Relaxed structures: Ca3Al2Te6

In Ca3Al2Te6, every Te atom was replaced by S or Se. Each began in the structure of Ca3Al2Te6, and the atoms and the lattice relaxed within its symmetry.

Ca3Al2Te6 (R3), relaxed in r2SCAN (our DFT code):
{"group": "R3", "cell": {"a": 8.666, "c": 19.494}, "sites": [["Al", "3a", 0, 0, 0.1806], ["Al", "3a", 0, 0, 0.5152], ["Ca", "9b", 0.0023, 0.3036, 0.9766], ["Te", "3a", 0, 0, 0.3124], ["Te", "3a", 0, 0, 0.6494], ["Te", "3a", 0, 0, 0.9104], ["Te", "9b", 0.0019, 0.4297, 0.804]]}

Ca3Al2Te6 (R3), relaxed in LDA (Quantum ESPRESSO):
{"group": "R3", "cell": {"a": 8.479, "c": 18.587}, "sites": [["Al", "3a", 0, 0, 0.1844], ["Al", "3a", 0, 0, 0.5184], ["Ca", "9b", 0.0016, 0.3024, 0.9716], ["Te", "3a", 0, 0, 0.3216], ["Te", "3a", 0, 0, 0.6585], ["Te", "3a", 0, 0, 0.9001], ["Te", "9b", 0.003, 0.4253, 0.8039]]}

Ca3Al2Te6 (R3), relaxed in r2SCAN+rVV10 (our DFT code):
{"group": "R3", "cell": {"a": 8.611, "c": 19.151}, "sites": [["Al", "3a", 0, 0, 0.1825], ["Al", "3a", 0, 0, 0.5176], ["Ca", "9b", 0.002, 0.302, 0.9745], ["Te", "3a", 0, 0, 0.316], ["Te", "3a", 0, 0, 0.6543], ["Te", "3a", 0, 0, 0.904], ["Te", "9b", 0.0023, 0.4336, 0.8039]]}

Ca3Al2S6 (R3), relaxed in PBEsol (our DFT code):
{"group": "R3", "cell": {"a": 6.958, "c": 19.139}, "sites": [["Al", "3a", 0, 0, 0.168], ["Al", "3a", 0, 0, 0.4997], ["Ca", "9b", 0.0198, 0.3464, 0.6803], ["S", "3a", 0, 0, 0.2825], ["S", "3a", 0, 0, 0.6142], ["S", "3a", 0, 0, 0.9448], ["S", "9b", 0.058, 0.7245, 0.1198]]}

Ca3Al2S6 (R3), relaxed in LDA (Quantum ESPRESSO):
{"group": "R3", "cell": {"a": 6.833, "c": 18.917}, "sites": [["Al", "3a", 0, 0, 0.5012], ["Al", "3a", 0, 0, 0.8319], ["Ca", "9b", 0.0087, 0.3218, 0.9849], ["S", "3a", 0, 0, 0.0559], ["S", "3a", 0, 0, 0.3866], ["S", "3a", 0, 0, 0.717], ["S", "9b", 0.0491, 0.7155, 0.5477]]}

Ca3Al2S6 (R3), relaxed in r2SCAN+rVV10 (our DFT code):
{"group": "R3", "cell": {"a": 6.955, "c": 19.199}, "sites": [["Al", "3a", 0, 0, 0.1685], ["Al", "3a", 0, 0, 0.4995], ["Ca", "9b", 0.0204, 0.3457, 0.6807], ["S", "3a", 0, 0, 0.2821], ["S", "3a", 0, 0, 0.6132], ["S", "3a", 0, 0, 0.9435], ["S", "9b", 0.0001, 0.6105, 0.7869]]}

Ca3Al2Se6 (R3), relaxed in PBEsol (our DFT code):
{"group": "R3", "cell": {"a": 7.269, "c": 19.952}, "sites": [["Al", "3a", 0, 0, 0.1688], ["Al", "3a", 0, 0, 0.4996], ["Ca", "9b", 0.0255, 0.3521, 0.6807], ["Se", "3a", 0, 0, 0.285], ["Se", "3a", 0, 0, 0.6159], ["Se", "3a", 0, 0, 0.9401], ["Se", "9b", 0.0005, 0.6183, 0.7861]]}

Ca3Al2Se6 (R3), relaxed in LDA (Quantum ESPRESSO):
{"group": "R3", "cell": {"a": 7.132, "c": 19.718}, "sites": [["Al", "3a", 0, 0, 0.1685], ["Al", "3a", 0, 0, 0.4988], ["Ca", "9b", 0.0252, 0.3506, 0.682], ["Se", "3a", 0, 0, 0.2851], ["Se", "3a", 0, 0, 0.6153], ["Se", "3a", 0, 0, 0.9398], ["Se", "9b", 0.0005, 0.6273, 0.7853]]}

Ca3Al2Se6 (R3), relaxed in r2SCAN+rVV10 (our DFT code):
{"group": "R3", "cell": {"a": 7.263, "c": 20.025}, "sites": [["Al", "3a", 0, 0, 0.5005], ["Al", "3a", 0, 0, 0.8311], ["Ca", "9b", 0.0075, 0.316, 0.9856], ["Se", "3a", 0, 0, 0.0602], ["Se", "3a", 0, 0, 0.3851], ["Se", "3a", 0, 0, 0.7159], ["Se", "9b", 0.0473, 0.7135, 0.5469]]}
